Relaxed surfaces of PbTc2Mo7 (Cmcm)

Miller indices refer to the conventional cell with roughly a = 3.1 Å, b = 66.8 Å, c = 3.1 Å. A slab's termination, or an adsorbate's site, needn't be the most stable one. Unless it was free, the lattice is the bulk crystal's, which may come from another functional.

A (010) slab (14 Mo, 2 Pb and 4 Tc atoms), relaxed in r2SCAN+rVV10:
20
Lattice="3.1342 0 0 0 3.1397 0 0 0 45.0289" pbc="T T F"
Pb 0 2.355 7.23
Tc 1.567 0.785 9.387
Mo 0 2.355 10.711
Mo 1.567 0.785 12.371
Mo 0 2.355 13.842
Tc 1.567 0.785 15.498
Mo 0 2.355 16.995
Mo 1.567 0.785 18.598
Mo 0 2.355 20.132
Mo 1.567 0.785 21.744
Mo 0 2.355 23.285
Mo 1.567 0.785 24.897
Mo 0 2.355 26.431
Mo 1.567 0.785 28.034
Tc 0 2.355 29.531
Mo 1.567 0.785 31.187
Mo 0 2.355 32.657
Mo 1.567 0.785 34.318
Tc 0 2.355 35.642
Pb 1.567 0.785 37.799

A (131) slab (70 Mo, 10 Pb and 20 Tc atoms), relaxed in r2SCAN+rVV10 with the first 40 atoms held:
100
Lattice="4.4363 0 0 -1.1149 33.7953 0 0 0 26.4072" pbc="T T F"
Mo 2.762 18.101 11.072
Mo 0.544 19.706 11.231
Mo 2.762 21.23 11.382
Mo 0.544 22.829 11.54
Pb 0.548 1.966 11.705
Tc 2.762 24.311 11.686
Mo 0.544 25.963 11.85
Tc 2.766 4.034 11.909
Mo 0.548 5.377 12.042
Mo 2.762 27.425 11.994
Mo 2.766 7.026 12.205
Mo 0.544 29.073 12.158
Mo 0.548 8.487 12.35
Tc 2.762 30.417 12.29
Tc 2.766 10.139 12.513
Pb 0.544 32.485 12.495
Mo 0.548 11.621 12.66
Mo 2.766 13.22 12.818
Mo 0.548 14.744 12.969
Mo 2.766 16.35 13.128
Mo 0.548 17.882 13.279
Mo 2.766 19.488 13.438
Mo 0.548 21.012 13.589
Mo 2.766 22.611 13.747
Pb 2.77 1.747 13.912
Tc 0.548 24.093 13.894
Tc 0.552 3.815 14.117
Mo 2.766 25.745 14.057
Mo 2.77 5.159 14.25
Mo 0.548 27.206 14.202
Mo 0.552 6.808 14.413
Mo 2.766 28.855 14.365
Tc 0.548 30.198 14.498
Mo 2.77 8.269 14.557
Tc 0.552 9.921 14.721
Pb 2.766 32.267 14.702
Mo 2.77 11.403 14.867
Mo 0.552 13.002 15.025
Mo 2.77 14.526 15.176
Mo 0.552 16.131 15.335
Pb 0.549 3.308 6.53
Tc 2.767 4.669 7.594
Mo 0.546 6.001 7.699
Mo 2.763 7.566 7.891
Mo 0.548 8.998 8.013
Tc 2.766 10.623 8.324
Mo 0.548 12.071 8.328
Mo 2.766 13.673 8.496
Mo 0.546 15.178 8.626
Mo 2.763 16.802 8.794
Mo 0.544 18.309 8.953
Mo 2.762 19.93 9.111
Pb 2.779 2.242 9.224
Mo 0.544 21.436 9.279
Mo 2.763 23.052 9.408
Pb 2.754 32.164 9.574
Tc 0.546 4.303 9.67
Tc 0.545 24.477 9.689
Mo 2.759 26.155 9.71
Mo 2.766 5.638 9.841
Mo 0.54 27.587 9.875
Mo 0.547 7.28 9.997
Mo 2.756 29.195 10.004
Mo 2.766 8.739 10.151
Tc 0.532 30.527 10.219
Tc 0.548 10.361 10.34
Mo 2.766 11.869 10.462
Mo 0.547 13.443 10.597
Mo 2.765 14.981 10.745
Mo 0.546 16.57 10.906
Mo 2.768 17.662 15.501
Mo 0.549 19.251 15.662
Mo 2.766 20.789 15.81
Mo 0.548 22.363 15.945
Tc 2.766 23.871 16.067
Tc 2.781 3.705 16.188
Mo 0.548 25.493 16.256
Mo 0.557 5.037 16.403
Mo 2.767 26.952 16.41
Mo 2.774 6.645 16.532
Mo 0.547 28.594 16.566
Mo 0.555 8.077 16.697
Tc 2.769 9.756 16.718
Tc 2.767 29.929 16.738
Pb 0.559 2.069 16.833
Mo 0.551 11.18 16.999
Mo 2.769 12.796 17.128
Pb 0.535 31.99 17.183
Mo 0.551 14.302 17.296
Mo 2.77 15.923 17.454
Mo 0.55 17.431 17.613
Mo 2.767 19.054 17.781
Mo 0.548 20.559 17.911
Mo 2.765 22.161 18.079
Tc 0.547 23.609 18.083
Mo 2.766 25.234 18.394
Mo 0.551 26.666 18.516
Mo 2.768 28.231 18.708
Tc 0.546 29.563 18.813
Pb 2.765 30.924 19.877

A (151) slab (70 Mo, 10 Pb and 20 Tc atoms), relaxed in r2SCAN+rVV10 with the first 50 atoms held:
100
Lattice="4.4363 0 0 1.0993 34.0853 0 0 0 28.2881" pbc="T T F"
Mo 2.754 15.954 11.568
Pb 0.54 2.923 11.667
Mo 2.75 30.306 11.686
Mo 4.972 17.546 11.83
Tc 4.968 31.637 11.906
Tc 2.758 4.974 12.005
Mo 2.754 19.066 12.081
Mo 0.54 6.306 12.225
Pb 2.75 33.688 12.244
Mo 4.972 20.657 12.343
Mo 2.758 7.941 12.494
Mo 2.754 22.169 12.592
Mo 0.54 9.389 12.733
Mo 4.972 23.753 12.854
Tc 2.758 11.028 13.003
Tc 2.754 25.223 13.096
Mo 0.54 12.497 13.246
Mo 4.972 26.861 13.366
Mo 2.758 14.082 13.507
Mo 2.754 28.31 13.605
Mo 0.54 15.593 13.756
Pb 2.762 2.562 13.856
Mo 4.972 29.945 13.875
Mo 2.758 17.185 14.019
Tc 2.754 31.277 14.094
Tc 0.544 4.613 14.194
Mo 4.976 18.705 14.269
Mo 2.762 5.945 14.413
Pb 4.972 33.327 14.432
Mo 2.758 20.296 14.532
Mo 0.544 7.58 14.683
Mo 4.976 21.808 14.781
Mo 2.762 9.029 14.922
Mo 2.758 23.393 15.042
Tc 0.544 10.667 15.192
Tc 4.976 24.862 15.285
Mo 2.762 12.136 15.434
Mo 2.758 26.5 15.555
Mo 0.544 13.721 15.696
Mo 4.976 27.949 15.794
Mo 2.762 15.232 15.945
Pb 0.548 2.201 16.044
Mo 2.758 29.584 16.063
Mo 0.544 16.824 16.207
Tc 4.976 30.916 16.283
Tc 2.766 4.252 16.382
Mo 2.762 18.344 16.458
Mo 0.548 5.584 16.602
Pb 2.758 32.966 16.621
Mo 4.98 19.935 16.72
Pb 0.537 4.627 6.573
Tc 2.756 5.902 7.735
Mo 0.537 7.223 7.93
Mo 2.757 8.764 8.225
Mo 0.54 10.186 8.438
Tc 2.757 11.784 8.851
Mo 0.539 13.229 8.951
Pb 2.76 3.396 9.218
Mo 2.756 14.813 9.226
Mo 0.536 16.307 9.462
Mo 2.754 17.912 9.734
Tc 0.538 5.399 9.788
Mo 2.757 6.712 10.045
Mo 4.972 19.409 9.985
Mo 2.754 21.021 10.242
Mo 0.538 8.34 10.312
Mo 4.973 22.515 10.513
Mo 2.757 9.785 10.556
Mo 2.755 24.135 10.745
Tc 0.54 11.391 10.845
Mo 2.757 12.883 11.067
Tc 4.975 25.539 11.129
Mo 2.753 27.241 11.245
Mo 0.538 14.444 11.307
Mo 4.971 28.667 11.512
Mo 2.763 7.223 16.776
Mo 0.545 8.648 17.043
Mo 2.76 21.446 16.981
Tc 2.759 10.351 17.16
Mo 4.977 23.007 17.221
Tc 2.758 24.498 17.443
Mo 0.543 11.754 17.543
Mo 4.977 26.104 17.732
Mo 2.762 13.374 17.775
Mo 0.544 14.869 18.046
Mo 2.759 27.55 17.976
Mo 4.977 29.178 18.243
Mo 2.762 16.481 18.304
Tc 2.759 30.49 18.5
Mo 4.981 17.978 18.554
Mo 2.761 19.582 18.826
Mo 4.978 21.076 19.062
Pb 4.975 32.494 19.07
Mo 2.759 22.661 19.337
Tc 4.977 24.106 19.437
Mo 2.758 25.703 19.85
Mo 4.977 27.126 20.063
Mo 2.761 28.667 20.358
Tc 4.979 29.988 20.553
Pb 2.761 31.263 21.715

A (171) slab (70 Mo, 10 Pb and 20 Tc atoms), relaxed in r2SCAN+rVV10 with the first 61 atoms held:
100
Lattice="4.4363 0 0 -1.1227 34.5156 0 0 0 29.6065" pbc="T T F"
Pb 0.532 4.419 11.613
Mo 2.746 14.372 11.634
Mo 0.524 24.066 11.595
Pb 1.643 1.069 11.977
Mo 0.528 15.938 11.995
Mo 2.742 25.631 11.956
Tc 2.75 6.444 12.08
Mo 2.746 17.43 12.34
Tc 0.524 27.082 12.291
Mo 0.532 7.76 12.384
Mo 0.528 19.002 12.702
Mo 2.742 28.7 12.665
Mo 2.75 9.374 12.756
Mo 2.746 20.503 13.049
Mo 0.524 30.131 12.995
Mo 0.532 10.805 13.087
Mo 0.528 22.075 13.412
Mo 2.742 31.745 13.368
Tc 2.75 12.422 13.46
Tc 0.524 33.061 13.671
Pb 2.754 3.92 13.774
Mo 0.532 13.874 13.795
Mo 2.746 23.567 13.756
Pb 3.865 0.57 14.139
Mo 0.528 25.132 14.118
Tc 0.536 5.945 14.241
Mo 2.75 15.439 14.156
Mo 2.754 7.261 14.545
Mo 0.532 16.931 14.501
Tc 2.746 26.583 14.453
Mo 0.528 28.201 14.826
Mo 0.536 8.875 14.918
Mo 2.75 18.503 14.864
Mo 2.754 10.306 15.248
Mo 0.532 20.004 15.21
Mo 2.746 29.632 15.156
Mo 0.528 31.246 15.529
Tc 0.536 11.924 15.621
Mo 2.75 21.576 15.573
Tc 2.746 32.562 15.833
Pb 0.54 3.421 15.935
Mo 0.532 23.068 15.918
Mo 2.754 13.375 15.956
Pb 1.651 0.071 16.3
Mo 0.536 14.94 16.318
Mo 2.75 24.633 16.279
Tc 2.758 5.446 16.403
Tc 0.532 26.084 16.614
Mo 0.54 6.762 16.706
Mo 2.754 16.432 16.662
Mo 0.536 18.004 17.025
Mo 2.75 27.702 16.987
Mo 2.758 8.376 17.079
Mo 0.532 29.133 17.318
Mo 0.54 9.807 17.409
Mo 2.754 19.505 17.372
Mo 0.536 21.077 17.734
Mo 2.75 30.747 17.69
Tc 2.758 11.425 17.783
Tc 0.532 32.063 17.994
Mo 2.754 22.569 18.079
Pb 0.529 6.439 6.635
Tc 2.747 7.637 7.878
Mo 0.529 8.941 8.155
Mo 2.748 10.463 8.544
Mo 0.531 11.864 8.847
Pb 2.752 5.042 9.192
Tc 2.748 13.438 9.357
Mo 0.528 14.871 9.554
Tc 0.532 7.005 9.894
Mo 2.747 16.435 9.938
Mo 2.749 8.301 10.234
Mo 0.528 17.913 10.261
Mo 0.53 9.909 10.607
Mo 2.746 19.498 10.64
Mo 2.748 11.332 10.935
Mo 0.528 20.983 10.974
Tc 0.53 12.917 11.334
Mo 2.746 22.575 11.336
Mo 0.537 12.829 18.035
Mo 2.754 14.447 18.384
Mo 0.534 24.1 18.422
Mo 0.536 15.926 18.723
Tc 2.751 25.575 18.729
Pb 2.748 34.152 18.685
Mo 2.754 17.526 19.096
Mo 0.533 27.158 19.139
Mo 0.536 19.001 19.437
Mo 2.751 28.583 19.482
Mo 2.754 20.59 19.816
Mo 0.532 30.199 19.889
Mo 0.535 22.058 20.136
Tc 2.749 31.492 20.127
Mo 2.753 23.64 20.518
Tc 0.534 25.058 20.702
Pb 0.53 33.278 20.94
Mo 2.752 26.62 21.245
Mo 0.533 27.994 21.538
Mo 2.751 29.546 21.879
Tc 0.532 30.724 22.227

A (061) slab (56 Mo, 8 Pb and 16 Tc atoms), relaxed in r2SCAN+rVV10 with the first 30 atoms held:
80
Lattice="3.1342 0 0 -1.5671 34.9252 0 0 0 26.5105" pbc="T T F"
Mo 1.567 19.181 11.163
Mo 0 1.235 11.298
Mo 0 24.051 11.429
Tc 1.567 6.266 11.519
Pb 1.567 29.371 11.569
Mo 0 11.146 11.783
Mo 1.567 16.159 12.009
Pb 1.567 32.859 12.223
Tc 0 21.038 12.273
Mo 1.567 3.254 12.363
Mo 1.567 26.07 12.494
Mo 0 8.124 12.629
Mo 1.567 13.122 12.86
Mo 0 18.057 13.108
Tc 1.567 0.358 13.174
Mo 1.567 23.06 13.337
Mo 0 5.091 13.479
Tc 0 27.793 13.641
Mo 1.567 10.094 13.708
Mo 0 15.029 13.956
Mo 1.567 20.027 14.186
Mo 0 2.082 14.321
Tc 1.567 7.113 14.543
Mo 0 24.898 14.452
Pb 1.567 30.218 14.593
Mo 0 11.992 14.806
Mo 1.567 17.006 15.032
Pb 1.567 33.705 15.246
Tc 0 21.885 15.296
Mo 1.567 4.1 15.386
Mo 1.567 21.364 7.505
Mo 0 3.455 7.609
Tc 0 25.664 7.709
Mo 1.567 8.399 7.871
Mo 0 13.417 8.096
Mo 0 0.705 8.324
Mo 1.567 18.341 8.32
Pb 1.567 28.143 8.304
Mo 0 23.132 8.372
Tc 1.567 5.389 8.628
Mo 0 10.265 8.767
Pb 1.567 32.31 8.886
Mo 1.567 15.242 8.994
Tc 0 20.171 9.191
Mo 1.567 2.431 9.344
Mo 0 7.315 9.546
Mo 1.567 25.166 9.516
Mo 1.567 12.27 9.804
Mo 0 17.21 10.045
Tc 0 34.491 10.083
Mo 1.567 22.184 10.364
Mo 0 4.322 10.459
Tc 0 26.972 10.625
Mo 1.567 9.255 10.697
Mo 0 14.192 10.941
Mo 1.567 26.843 15.471
Mo 0 8.971 15.635
Mo 1.567 13.958 15.877
Mo 0 18.897 16.11
Tc 1.567 1.207 16.179
Mo 1.567 23.839 16.386
Mo 0 5.964 16.533
Tc 0 28.554 16.649
Mo 1.567 10.963 16.767
Mo 0 15.886 16.997
Mo 0 3.016 17.341
Mo 1.567 20.84 17.282
Tc 1.567 8.06 17.535
Mo 0 25.686 17.521
Mo 0 12.919 17.822
Pb 1.567 30.682 17.973
Mo 1.567 17.86 18.055
Tc 0 22.702 18.071
Mo 1.567 5.091 18.25
Mo 1.567 27.477 18.343
Pb 0 0.016 18.514
Mo 0 9.745 18.475
Mo 1.567 14.743 18.716
Mo 0 19.674 18.948
Tc 1.567 2.491 19.103
